Relaxed structures from a DFT study of Si substituting for Co at the Σ5 (310)[001] symmetric tilt grain boundary in fluorite CoSi2

They can include metastable forms and reference structures, such as a clean host or a free molecule. Learned potentials proposed many of the starting structures, and made any amorphous part.

A periodic cell (Co57Si117), relaxed in r2SCAN with the first 30 atoms held:
174
Lattice="10.6311 0 0 0 8.4046 0 0 0 24.8159" pbc="T T T"
Co 2.725 0.786 0.029
Si 3.656 7.072 0.006
Co 8.019 0.847 0.064
Si 0.061 6.964 0.959
Si 1.296 2.67 1.147
Si 9.299 2.707 1.142
Si 6.72 2.503 1.173
Si 3.938 2.69 1.153
Co 5.468 6.508 1.215
Co 7.831 4.404 1.833
Si 4.041 0.046 1.969
Si 6.635 0.032 1.978
Si 9.235 0.237 1.963
Si 1.421 0.259 1.953
Co 2.629 4.325 1.968
Co 8.079 4.057 22.852
Si 1.355 8.123 22.975
Si 9.35 8.109 22.986
Si 1.401 2.174 23.518
Si 9.254 2.189 23.509
Co 5.449 6.568 23.541
Si 6.733 2.352 23.583
Si 3.936 2.537 23.591
Co 0.077 6.292 23.7
Co 10.608 3.738 24.37
Si 6.377 4.64 24.621
Co 4.04 4.792 24.641
Si 8.87 5.306 24.746
Si 1.798 5.151 24.792
Si 7.248 7.15 24.793
Co 5.315 1.776 2.716
Co 10.607 1.855 2.801
Si 1.357 5.997 2.815
Si 9.261 6.004 2.777
Si 3.97 5.973 2.868
Si 6.685 6.013 2.999
Si 6.613 3.487 3.647
Si 9.241 3.536 3.61
Co 2.655 7.722 3.627
Si 1.333 3.515 3.657
Si 3.985 3.477 3.662
Co 8.003 7.729 3.67
Co 10.6 5.2 4.442
Si 1.318 0.994 4.487
Si 3.992 0.991 4.486
Si 6.628 0.985 4.493
Si 9.311 1.008 4.506
Co 5.303 5.157 4.544
Co 2.658 2.658 5.336
Co 7.953 2.675 5.313
Si 1.32 6.876 5.317
Si 3.979 6.874 5.332
Si 6.636 6.881 5.363
Si 9.306 6.883 5.351
Si 1.323 4.37 6.141
Si 9.284 4.364 6.144
Co 0.003 0.157 6.171
Co 5.306 0.161 6.186
Si 3.958 4.346 6.193
Si 6.649 4.354 6.2
Si 1.328 1.835 7.02
Si 3.981 1.841 7.047
Si 6.639 1.842 7.031
Si 9.288 1.839 7.013
Co 2.646 6.049 7.019
Co 7.97 6.047 7.032
Co 10.624 3.538 7.819
Si 1.329 7.741 7.847
Si 9.296 7.742 7.844
Co 5.308 3.553 7.878
Si 3.99 7.71 7.856
Si 6.625 7.715 7.867
Co 2.648 0.976 8.748
Co 7.969 0.979 8.742
Si 1.3 5.231 8.663
Si 3.938 5.197 8.702
Si 6.676 5.194 8.706
Si 9.32 5.23 8.673
Si 1.311 2.689 9.488
Si 3.957 2.721 9.509
Si 6.662 2.72 9.508
Si 9.309 2.688 9.484
Co 10.627 6.982 9.547
Co 5.308 6.862 9.631
Si 4 0.175 10.355
Si 6.618 0.177 10.35
Co 2.546 4.352 10.427
Co 8.074 4.351 10.429
Si 1.304 0.249 10.503
Si 9.319 0.251 10.495
Si 1.374 6.192 11.116
Si 9.25 6.192 11.119
Co 5.311 2.008 11.231
Si 3.908 6.063 11.165
Si 6.711 6.063 11.166
Co 10.627 2.034 11.268
Co 0.001 4.604 11.964
Si 4.01 3.736 12.165
Si 6.614 3.733 12.167
Si 3.486 1.234 12.431
Si 7.138 1.228 12.428
Si 1.732 3.04 12.405
Si 8.893 3.043 12.398
Co 2.65 7.529 12.491
Co 7.974 7.523 12.498
Si 10.628 1.342 13.354
Si 1.315 5.664 13.552
Si 9.313 5.664 13.552
Si 3.93 5.879 13.583
Si 6.695 5.875 13.586
Co 5.316 1.845 13.673
Co 2.792 4.022 14.265
Co 7.837 4.019 14.264
Si 1.404 8.101 14.396
Si 9.222 8.103 14.402
Si 4.012 8.362 14.415
Si 6.619 8.363 14.42
Co 5.313 6.629 15.149
Si 1.385 2.387 15.168
Si 9.247 2.385 15.172
Co 0 6.488 15.219
Si 3.971 2.385 15.394
Si 6.658 2.385 15.396
Si 1.403 4.854 16.035
Si 9.228 4.856 16.033
Co 2.629 0.664 16.075
Co 8.002 0.667 16.084
Si 4.014 4.91 16.078
Si 6.614 4.909 16.079
Co 0.001 3.199 16.794
Si 1.317 7.381 16.912
Si 3.998 7.415 16.935
Si 6.631 7.417 16.926
Si 9.322 7.384 16.919
Co 5.313 3.238 17.005
Si 1.318 1.528 17.741
Si 9.318 1.533 17.744
Co 2.677 5.726 17.739
Co 7.955 5.729 17.736
Si 3.98 1.516 17.779
Si 6.653 1.521 17.787
Si 1.321 4.031 18.536
Si 9.306 4.03 18.529
Si 3.974 4.065 18.646
Si 6.651 4.075 18.639
Co 0.012 8.25 18.582
Co 5.319 8.248 18.619
Co 2.643 2.359 19.43
Co 7.985 2.377 19.439
Si 1.348 6.566 19.43
Si 9.297 6.571 19.416
Si 3.982 6.571 19.475
Si 6.662 6.579 19.469
Si 9.307 0.686 20.232
Co 10.614 4.863 20.209
Si 1.352 0.657 20.255
Si 4.003 0.709 20.305
Si 6.64 0.71 20.292
Co 5.311 4.888 20.342
Si 1.274 3.154 21.067
Si 3.917 3.238 21.112
Si 6.696 3.239 21.123
Si 9.333 3.171 21.093
Co 2.67 7.432 21.181
Co 8.027 7.459 21.16
Si 1.312 5.737 21.848
Si 6.733 5.705 21.904
Si 9.336 5.72 21.911
Co 0 1.365 21.964
Co 5.314 1.624 22.038
Si 3.957 5.655 22.064
Co 2.453 4.038 22.778
Si 4.027 8.315 22.786
Si 6.658 8.317 22.754

A periodic cell (Co57Si117), relaxed in r2SCAN with the first 30 atoms held:
174
Lattice="10.6311 0 0 0 8.4046 0 0 0 24.8159" pbc="T T T"
Co 2.725 0.786 0.029
Si 3.656 7.072 0.006
Co 8.019 0.847 0.064
Si 0.061 6.964 0.959
Si 1.296 2.67 1.147
Si 9.299 2.707 1.142
Si 6.72 2.503 1.173
Si 3.938 2.69 1.153
Co 5.468 6.508 1.215
Co 7.831 4.404 1.833
Si 4.041 0.046 1.969
Si 6.635 0.032 1.978
Si 9.235 0.237 1.963
Si 1.421 0.259 1.953
Co 2.629 4.325 1.968
Co 8.079 4.057 22.852
Si 1.355 8.123 22.975
Si 9.35 8.109 22.986
Si 1.401 2.174 23.518
Si 9.254 2.189 23.509
Co 5.449 6.568 23.541
Si 6.733 2.352 23.583
Si 3.936 2.537 23.591
Co 0.077 6.292 23.7
Co 10.608 3.738 24.37
Si 6.377 4.64 24.621
Co 4.04 4.792 24.641
Si 8.87 5.306 24.746
Si 1.798 5.151 24.792
Si 7.248 7.15 24.793
Co 5.312 1.777 2.719
Co 10.603 1.856 2.797
Si 1.355 5.996 2.814
Si 9.255 6.005 2.771
Si 3.968 5.974 2.867
Si 6.68 6.01 2.998
Si 6.607 3.486 3.643
Si 9.238 3.538 3.605
Co 2.65 7.721 3.626
Si 1.326 3.518 3.653
Si 3.978 3.475 3.663
Co 7.998 7.726 3.671
Co 10.592 5.204 4.437
Si 1.311 0.994 4.484
Si 3.983 0.989 4.489
Si 6.621 0.981 4.494
Si 9.301 1.011 4.494
Co 5.298 5.156 4.545
Co 2.643 2.66 5.336
Co 7.95 2.675 5.313
Si 1.309 6.878 5.318
Si 3.966 6.87 5.33
Si 6.631 6.879 5.361
Si 9.293 6.882 5.354
Si 1.305 4.369 6.142
Si 9.283 4.363 6.13
Co 5.296 0.15 6.185
Co 10.616 0.163 6.16
Si 3.939 4.346 6.182
Si 6.635 4.341 6.19
Si 1.307 1.839 7.02
Si 3.943 1.813 7.041
Si 6.625 1.831 7.008
Si 9.28 1.845 7.004
Co 2.632 6.045 7.021
Co 7.96 6.042 7.049
Co 10.616 3.555 7.843
Si 1.291 7.727 7.841
Si 9.277 7.778 7.841
Co 5.273 3.523 7.861
Si 3.972 7.705 7.857
Si 6.615 7.728 7.875
Si 6.579 5.205 8.619
Si 9.376 5.282 8.604
Co 2.597 0.95 8.744
Si 1.318 5.231 8.689
Si 3.917 5.177 8.698
Co 7.949 1.009 8.759
Si 6.498 2.601 9.509
Si 9.369 2.621 9.463
Si 1.307 2.688 9.53
Si 3.898 2.694 9.488
Co 5.304 6.812 9.614
Co 10.591 6.981 9.557
Si 3.948 0.106 10.347
Si 6.598 0.113 10.362
Si 1.27 0.268 10.539
Co 2.58 4.35 10.453
Si 7.983 4.29 10.477
Si 9.269 0.265 10.555
Co 5.198 1.833 11.147
Si 1.373 6.2 11.12
Si 3.895 6.07 11.18
Si 9.294 6.217 11.176
Co 10.571 2.074 11.309
Si 6.582 6.017 11.259
Co 0.1 4.637 12.056
Co 6.688 3.624 12.186
Si 4.276 3.753 12.2
Si 1.799 3.053 12.329
Si 3.416 1.249 12.411
Si 6.994 1.31 12.413
Co 7.924 7.581 12.442
Co 2.626 7.559 12.472
Si 8.946 3.163 12.552
Si 10.624 1.368 13.375
Co 5.204 1.883 13.634
Si 1.376 5.71 13.586
Si 6.723 5.713 13.603
Si 9.359 5.699 13.593
Si 3.935 5.895 13.582
Co 2.82 3.989 14.247
Co 7.997 4.068 14.409
Si 1.43 8.139 14.401
Si 9.228 8.119 14.382
Si 4.023 8.363 14.401
Si 6.614 8.351 14.391
Co 5.332 6.617 15.142
Si 1.395 2.388 15.19
Si 9.287 2.382 15.227
Co 0.044 6.53 15.238
Si 6.665 2.417 15.32
Si 3.978 2.388 15.419
Si 1.415 4.852 16.036
Co 2.655 0.665 16.089
Co 7.993 0.669 16.054
Si 4.03 4.909 16.073
Si 6.649 4.919 16.107
Si 9.3 4.88 16.095
Co 0.045 3.192 16.844
Si 1.341 7.392 16.934
Si 4.024 7.414 16.929
Si 6.644 7.413 16.917
Si 9.33 7.402 16.917
Co 5.334 3.246 16.991
Si 9.321 1.53 17.741
Co 2.695 5.727 17.738
Si 1.344 1.518 17.758
Si 4.004 1.522 17.79
Si 6.664 1.528 17.759
Co 7.977 5.747 17.765
Si 9.318 4.029 18.543
Si 1.35 4.039 18.559
Si 3.994 4.062 18.642
Si 6.665 4.08 18.638
Co 5.336 8.25 18.617
Co 0.019 8.253 18.59
Co 2.663 2.359 19.441
Co 7.988 2.374 19.435
Si 1.36 6.566 19.433
Si 9.315 6.578 19.434
Si 3.996 6.574 19.474
Si 6.67 6.583 19.478
Si 9.311 0.69 20.234
Co 10.626 4.865 20.22
Si 1.363 0.66 20.262
Si 4.017 0.706 20.308
Si 6.648 0.712 20.291
Co 5.319 4.889 20.342
Si 1.284 3.152 21.072
Si 3.929 3.241 21.117
Si 6.701 3.238 21.121
Si 9.337 3.171 21.091
Co 2.678 7.434 21.18
Co 8.032 7.463 21.167
Si 1.323 5.742 21.854
Si 6.736 5.707 21.906
Si 9.338 5.721 21.916
Co 0.001 1.366 21.965
Co 5.319 1.624 22.039
Si 3.962 5.656 22.063
Co 2.457 4.038 22.78
Si 4.03 8.316 22.786
Si 6.66 8.317 22.756

A periodic cell (Co57Si117), relaxed in r2SCAN with the first 30 atoms held:
174
Lattice="10.6311 0 0 0 8.4046 0 0 0 24.8159" pbc="T T T"
Co 2.725 0.786 0.029
Si 3.656 7.072 0.006
Co 8.019 0.847 0.064
Si 0.061 6.964 0.959
Si 1.296 2.67 1.147
Si 9.299 2.707 1.142
Si 6.72 2.503 1.173
Si 3.938 2.69 1.153
Co 5.468 6.508 1.215
Co 7.831 4.404 1.833
Si 4.041 0.046 1.969
Si 6.635 0.032 1.978
Si 9.235 0.237 1.963
Si 1.421 0.259 1.953
Co 2.629 4.325 1.968
Co 8.079 4.057 22.852
Si 1.355 8.123 22.975
Si 9.35 8.109 22.986
Si 1.401 2.174 23.518
Si 9.254 2.189 23.509
Co 5.449 6.568 23.541
Si 6.733 2.352 23.583
Si 3.936 2.537 23.591
Co 0.077 6.292 23.7
Co 10.608 3.738 24.37
Si 6.377 4.64 24.621
Co 4.04 4.792 24.641
Si 8.87 5.306 24.746
Si 1.798 5.151 24.792
Si 7.248 7.15 24.793
Co 5.317 1.776 2.719
Co 10.608 1.854 2.802
Si 1.361 5.998 2.814
Si 9.26 6.003 2.775
Si 3.976 5.969 2.872
Si 6.681 6.009 3.001
Si 9.242 3.537 3.612
Co 2.657 7.718 3.632
Si 1.338 3.512 3.659
Si 3.989 3.475 3.663
Si 6.617 3.485 3.65
Co 8.004 7.728 3.666
Co 10.604 5.2 4.44
Si 1.318 0.992 4.489
Si 3.999 0.983 4.486
Si 6.629 0.982 4.499
Si 9.307 1.008 4.505
Co 5.308 5.151 4.554
Co 2.67 2.652 5.336
Co 7.954 2.674 5.317
Si 1.325 6.869 5.328
Si 3.982 6.866 5.339
Si 9.307 6.884 5.346
Si 6.636 6.883 5.361
Si 1.337 4.366 6.131
Si 9.287 4.367 6.147
Co 5.307 0.153 6.197
Co 10.625 0.157 6.171
Si 3.983 4.323 6.208
Si 6.649 4.348 6.216
Si 1.339 1.817 7.012
Si 3.981 1.824 7.043
Si 6.644 1.834 7.034
Si 9.274 1.831 7.024
Co 2.665 6.024 7.029
Co 7.967 6.064 7.022
Co 0.02 3.526 7.797
Si 1.333 7.718 7.817
Co 5.335 3.529 7.925
Si 3.999 7.693 7.871
Si 6.61 7.713 7.899
Si 9.277 7.761 7.852
Si 9.361 5.248 8.636
Co 2.628 0.944 8.75
Si 1.326 5.207 8.687
Si 3.953 5.181 8.722
Si 6.7 5.215 8.697
Co 7.923 0.993 8.791
Si 3.888 2.705 9.433
Si 9.338 2.68 9.448
Si 1.293 2.676 9.499
Co 0.011 7 9.526
Si 6.767 2.841 9.573
Co 5.297 6.827 9.677
Si 6.728 0.005 10.446
Co 8.194 4.403 10.358
Si 3.804 8.397 10.405
Si 1.243 0.264 10.519
Si 9.322 0.26 10.508
Co 2.599 4.286 10.478
Si 1.364 6.157 11.086
Si 9.265 6.218 11.116
Si 5.237 1.864 11.245
Si 6.694 5.854 11.196
Si 3.902 6.005 11.207
Co 10.571 2.084 11.282
Co 0.019 4.628 11.988
Co 6.545 3.544 12.123
Si 8.824 3.242 12.348
Si 1.789 3.055 12.369
Si 4.209 3.883 12.416
Si 3.277 1.182 12.455
Si 7.148 1.294 12.485
Co 2.574 7.492 12.465
Co 7.95 7.568 12.46
Si 10.569 1.435 13.369
Co 5.197 1.805 13.55
Si 1.284 5.726 13.56
Si 6.684 5.712 13.575
Si 9.316 5.73 13.561
Si 3.857 5.939 13.638
Co 2.714 4.066 14.294
Co 7.984 4.053 14.355
Si 9.203 8.149 14.388
Si 1.375 8.167 14.373
Si 6.593 8.322 14.395
Si 4.009 8.361 14.407
Co 5.311 6.617 15.147
Si 1.365 2.411 15.187
Si 9.26 2.393 15.225
Co 10.621 6.561 15.232
Si 6.637 2.419 15.273
Si 3.944 2.417 15.351
Co 2.63 0.68 16.062
Co 7.957 0.683 16.059
Si 1.359 4.891 16.055
Si 3.992 4.921 16.078
Si 6.635 4.91 16.068
Si 9.273 4.883 16.063
Co 0.013 3.202 16.85
Co 5.306 3.242 16.944
Si 1.32 7.402 16.919
Si 3.996 7.426 16.93
Si 6.62 7.415 16.917
Si 9.297 7.413 16.921
Si 1.324 1.527 17.748
Si 9.298 1.536 17.736
Co 2.674 5.742 17.748
Co 7.952 5.742 17.745
Si 3.981 1.529 17.763
Si 6.637 1.541 17.756
Si 9.292 4.038 18.543
Si 1.333 4.045 18.555
Si 3.982 4.064 18.623
Si 6.639 4.071 18.611
Co 0 8.26 18.584
Co 5.316 8.258 18.614
Co 2.652 2.362 19.429
Co 7.969 2.378 19.434
Si 1.34 6.577 19.434
Si 9.295 6.578 19.422
Si 3.986 6.578 19.473
Si 6.655 6.585 19.468
Si 9.299 0.695 20.232
Co 10.611 4.87 20.215
Si 1.352 0.665 20.252
Si 4.003 0.714 20.304
Si 6.635 0.713 20.287
Co 5.311 4.887 20.328
Si 1.277 3.157 21.066
Si 3.921 3.241 21.109
Si 6.691 3.241 21.12
Si 9.327 3.172 21.087
Co 2.669 7.438 21.179
Co 8.023 7.463 21.161
Si 1.315 5.741 21.848
Si 6.727 5.706 21.898
Si 9.331 5.724 21.915
Co 10.63 1.367 21.962
Co 5.313 1.626 22.038
Si 3.96 5.659 22.056
Co 2.456 4.04 22.777
Si 4.028 8.316 22.784
Si 6.657 8.319 22.754

A periodic cell (Co57Si117), relaxed in r2SCAN with the first 30 atoms held:
174
Lattice="10.6311 0 0 0 8.4046 0 0 0 24.8159" pbc="T T T"
Co 2.725 0.786 0.029
Si 3.656 7.072 0.006
Co 8.019 0.847 0.064
Si 0.061 6.964 0.959
Si 1.296 2.67 1.147
Si 9.299 2.707 1.142
Si 6.72 2.503 1.173
Si 3.938 2.69 1.153
Co 5.468 6.508 1.215
Co 7.831 4.404 1.833
Si 4.041 0.046 1.969
Si 6.635 0.032 1.978
Si 9.235 0.237 1.963
Si 1.421 0.259 1.953
Co 2.629 4.325 1.968
Co 8.079 4.057 22.852
Si 1.355 8.123 22.975
Si 9.35 8.109 22.986
Si 1.401 2.174 23.518
Si 9.254 2.189 23.509
Co 5.449 6.568 23.541
Si 6.733 2.352 23.583
Si 3.936 2.537 23.591
Co 0.077 6.292 23.7
Co 10.608 3.738 24.37
Si 6.377 4.64 24.621
Co 4.04 4.792 24.641
Si 8.87 5.306 24.746
Si 1.798 5.151 24.792
Si 7.248 7.15 24.793
Co 5.315 1.775 2.717
Co 10.606 1.853 2.802
Si 1.356 5.994 2.813
Si 9.259 6 2.773
Si 3.975 5.968 2.871
Si 6.679 6.006 3.002
Si 6.611 3.482 3.648
Si 9.234 3.531 3.612
Co 2.655 7.716 3.628
Si 1.338 3.509 3.657
Si 3.985 3.472 3.664
Co 8.001 7.723 3.668
Co 10.597 5.192 4.437
Si 1.315 0.987 4.487
Si 3.995 0.982 4.486
Si 6.623 0.976 4.498
Si 9.302 1.005 4.502
Co 5.304 5.147 4.555
Co 2.663 2.647 5.336
Co 7.942 2.666 5.314
Si 1.316 6.866 5.313
Si 3.977 6.862 5.332
Si 9.299 6.871 5.345
Si 6.637 6.871 5.365
Si 1.324 4.357 6.129
Si 9.28 4.354 6.138
Co 5.304 0.147 6.19
Co 10.62 0.146 6.162
Si 3.972 4.318 6.208
Si 6.637 4.333 6.221
Si 1.322 1.821 7.007
Si 6.635 1.826 7.048
Si 9.272 1.824 7.011
Co 2.647 6.024 7.01
Co 7.97 6.034 7.029
Si 3.97 1.818 7.053
Co 0.001 3.526 7.799
Si 1.325 7.714 7.811
Si 9.275 7.741 7.837
Co 5.309 3.512 7.925
Si 3.985 7.685 7.85
Si 6.616 7.686 7.876
Co 2.614 0.944 8.738
Si 1.291 5.229 8.661
Si 3.924 5.162 8.698
Si 6.702 5.151 8.708
Si 9.347 5.237 8.66
Co 7.941 0.963 8.761
Si 9.308 2.65 9.43
Si 1.297 2.678 9.488
Si 3.913 2.695 9.514
Co 0.001 7.031 9.539
Si 6.644 2.738 9.649
Co 5.309 6.779 9.623
Si 3.993 0.102 10.301
Si 6.594 0.072 10.351
Co 2.534 4.342 10.428
Co 8.173 4.337 10.378
Si 9.293 0.262 10.534
Si 1.274 0.288 10.551
Si 3.858 6.091 11.149
Si 1.339 6.184 11.1
Si 9.257 6.188 11.101
Co 5.178 1.812 11.211
Si 6.699 5.857 11.173
Co 10.558 2.108 11.281
Co 0.01 4.618 11.981
Si 4.171 3.876 12.109
Si 3.286 1.168 12.333
Si 7.16 1.248 12.327
Co 6.544 3.593 12.271
Si 1.789 3.082 12.363
Si 8.812 3.229 12.419
Co 2.567 7.496 12.504
Co 7.968 7.52 12.453
Si 10.569 1.436 13.356
Si 5.269 2 13.483
Si 1.295 5.697 13.56
Si 6.686 5.7 13.559
Si 9.331 5.718 13.564
Si 3.904 5.872 13.57
Co 2.759 4.038 14.251
Si 6.688 8.298 14.331
Co 7.978 4.072 14.401
Si 9.239 8.134 14.379
Si 1.345 8.157 14.384
Si 3.895 8.281 14.371
Co 5.309 6.664 15.103
Si 1.357 2.422 15.17
Si 9.3 2.416 15.218
Co 0.006 6.552 15.24
Si 3.936 2.46 15.403
Si 6.721 2.485 15.41
Co 2.657 0.71 16.038
Co 7.958 0.704 16.032
Si 1.386 4.883 16.038
Si 4.009 4.946 16.054
Si 9.284 4.896 16.084
Si 6.634 4.965 16.084
Co 0.034 3.207 16.854
Si 1.339 7.42 16.913
Si 4.009 7.439 16.921
Si 6.623 7.437 16.907
Si 9.306 7.426 16.915
Co 5.317 3.272 16.968
Si 1.343 1.532 17.743
Si 9.306 1.543 17.731
Co 2.69 5.753 17.732
Si 3.992 1.541 17.782
Si 6.649 1.546 17.783
Co 7.954 5.769 17.757
Si 9.301 4.052 18.539
Si 1.349 4.057 18.554
Si 3.981 4.078 18.638
Si 6.653 4.09 18.629
Co 0.013 8.27 18.573
Co 5.322 8.268 18.609
Co 2.657 2.369 19.435
Co 7.984 2.386 19.436
Si 1.35 6.582 19.426
Si 9.307 6.592 19.426
Si 3.991 6.587 19.473
Si 6.657 6.598 19.476
Si 9.308 0.697 20.228
Co 10.621 4.878 20.215
Si 1.357 0.669 20.252
Si 4.007 0.718 20.306
Si 6.644 0.722 20.292
Co 5.313 4.897 20.338
Si 1.277 3.16 21.067
Si 3.924 3.247 21.115
Si 6.696 3.245 21.121
Si 9.335 3.179 21.09
Co 2.672 7.441 21.176
Co 8.028 7.47 21.163
Si 1.321 5.747 21.852
Si 6.735 5.712 21.903
Si 9.333 5.726 21.913
Co 0.001 1.368 21.962
Co 5.316 1.628 22.037
Si 3.957 5.661 22.062
Co 2.454 4.04 22.779
Si 4.028 8.319 22.786
Si 6.658 8.321 22.757

A periodic cell (Co57Si117), relaxed in r2SCAN with the first 30 atoms held:
174
Lattice="10.6311 0 0 0 8.4046 0 0 0 24.8159" pbc="T T T"
Co 2.725 0.786 0.029
Si 3.656 7.072 0.006
Co 8.019 0.847 0.064
Si 0.061 6.964 0.959
Si 1.296 2.67 1.147
Si 9.299 2.707 1.142
Si 6.72 2.503 1.173
Si 3.938 2.69 1.153
Co 5.468 6.508 1.215
Co 7.831 4.404 1.833
Si 4.041 0.046 1.969
Si 6.635 0.032 1.978
Si 9.235 0.237 1.963
Si 1.421 0.259 1.953
Co 2.629 4.325 1.968
Co 8.079 4.057 22.852
Si 1.355 8.123 22.975
Si 9.35 8.109 22.986
Si 1.401 2.174 23.518
Si 9.254 2.189 23.509
Co 5.449 6.568 23.541
Si 6.733 2.352 23.583
Si 3.936 2.537 23.591
Co 0.077 6.292 23.7
Co 10.608 3.738 24.37
Si 6.377 4.64 24.621
Co 4.04 4.792 24.641
Si 8.87 5.306 24.746
Si 1.798 5.151 24.792
Si 7.248 7.15 24.793
Co 5.315 1.774 2.715
Co 10.607 1.852 2.799
Si 1.358 5.994 2.809
Si 9.26 5.998 2.771
Si 3.973 5.969 2.866
Si 6.683 6.008 2.995
Si 6.614 3.48 3.646
Si 9.238 3.53 3.606
Co 2.654 7.715 3.625
Si 1.338 3.507 3.653
Si 3.985 3.47 3.658
Co 8.004 7.724 3.662
Co 10.6 5.189 4.43
Si 1.316 0.984 4.481
Si 3.997 0.979 4.481
Si 6.627 0.974 4.492
Si 9.31 1 4.499
Co 5.304 5.147 4.54
Co 2.661 2.642 5.326
Co 7.955 2.661 5.308
Si 1.321 6.858 5.311
Si 3.977 6.857 5.326
Si 9.308 6.87 5.333
Si 6.637 6.87 5.351
Si 9.292 4.348 6.136
Si 1.325 4.354 6.123
Co 5.307 0.14 6.178
Co 10.63 0.139 6.158
Si 3.963 4.322 6.184
Si 6.646 4.332 6.191
Si 1.329 1.813 7.003
Si 3.97 1.807 7.037
Si 6.641 1.819 7.033
Si 9.288 1.823 7.003
Co 2.648 6.02 7.01
Co 7.973 6.035 7.004
Co 0.018 3.522 7.806
Si 1.324 7.706 7.816
Si 3.991 7.684 7.847
Si 9.29 7.727 7.831
Co 5.301 3.511 7.871
Si 6.621 7.689 7.865
Si 6.659 5.17 8.646
Si 9.349 5.227 8.628
Co 2.623 0.932 8.727
Co 7.963 0.956 8.74
Si 1.314 5.211 8.672
Si 3.939 5.159 8.691
Si 9.318 2.66 9.437
Si 1.326 2.67 9.483
Si 3.933 2.682 9.477
Co 0.008 6.989 9.536
Si 6.642 2.706 9.561
Co 5.297 6.798 9.609
Si 3.977 0.103 10.33
Si 6.601 0.103 10.333
Co 8.095 4.381 10.296
Co 2.586 4.333 10.441
Si 1.31 0.237 10.528
Si 9.304 0.25 10.501
Co 5.209 1.841 11.149
Si 6.689 5.896 11.126
Si 1.372 6.174 11.107
Si 9.225 6.195 11.074
Si 3.902 6.059 11.179
Co 10.628 2.038 11.264
Si 8.837 3.117 12.016
Co 10.62 4.635 12.013
Si 4.255 3.745 12.237
Si 1.788 3.088 12.327
Co 6.644 3.613 12.323
Si 3.406 1.234 12.398
Si 6.996 1.266 12.391
Co 2.599 7.544 12.496
Co 7.923 7.549 12.473
Si 10.58 1.452 13.363
Si 6.588 5.844 13.475
Si 9.372 5.847 13.513
Co 5.211 1.831 13.636
Si 1.328 5.708 13.562
Si 3.898 5.902 13.583
Si 7.933 4.005 14.172
Co 2.773 4.02 14.255
Si 1.398 8.182 14.392
Si 9.21 8.182 14.373
Si 6.597 8.348 14.39
Si 3.997 8.353 14.405
Co 5.337 6.598 15.147
Si 9.334 2.349 15.243
Si 1.391 2.403 15.194
Co 0.002 6.566 15.221
Si 6.541 2.349 15.365
Si 3.951 2.406 15.399
Co 7.966 0.732 16.049
Si 1.399 4.893 16.034
Co 2.643 0.678 16.089
Si 3.99 4.921 16.075
Si 6.593 4.947 16.148
Si 9.369 4.964 16.157
Co 0.006 3.23 16.831
Si 1.32 7.413 16.925
Si 4.01 7.426 16.931
Si 6.635 7.453 16.921
Si 9.311 7.461 16.924
Co 5.319 3.266 16.989
Co 2.674 5.748 17.738
Co 7.971 5.756 17.728
Si 1.326 1.544 17.754
Si 3.988 1.536 17.789
Si 6.643 1.544 17.8
Si 9.31 1.553 17.762
Si 9.307 4.047 18.575
Si 1.332 4.059 18.559
Si 3.979 4.084 18.643
Si 6.652 4.092 18.649
Co 0.007 8.277 18.592
Co 5.323 8.261 18.619
Co 2.652 2.38 19.433
Co 7.979 2.39 19.442
Si 1.35 6.587 19.438
Si 9.307 6.589 19.426
Si 3.984 6.585 19.478
Si 6.662 6.594 19.472
Si 9.301 0.7 20.244
Co 10.621 4.881 20.229
Si 1.36 0.673 20.26
Si 4.004 0.719 20.306
Si 6.641 0.72 20.298
Co 5.314 4.9 20.343
Si 1.276 3.16 21.074
Si 3.923 3.249 21.118
Si 6.691 3.247 21.129
Si 9.337 3.18 21.099
Co 2.675 7.445 21.185
Co 8.025 7.463 21.159
Si 1.323 5.749 21.856
Si 6.736 5.71 21.907
Si 9.332 5.727 21.92
Co 0 1.369 21.967
Co 5.314 1.628 22.039
Si 3.955 5.662 22.066
Co 2.455 4.04 22.782
Si 4.03 8.32 22.79
Si 6.657 8.32 22.757
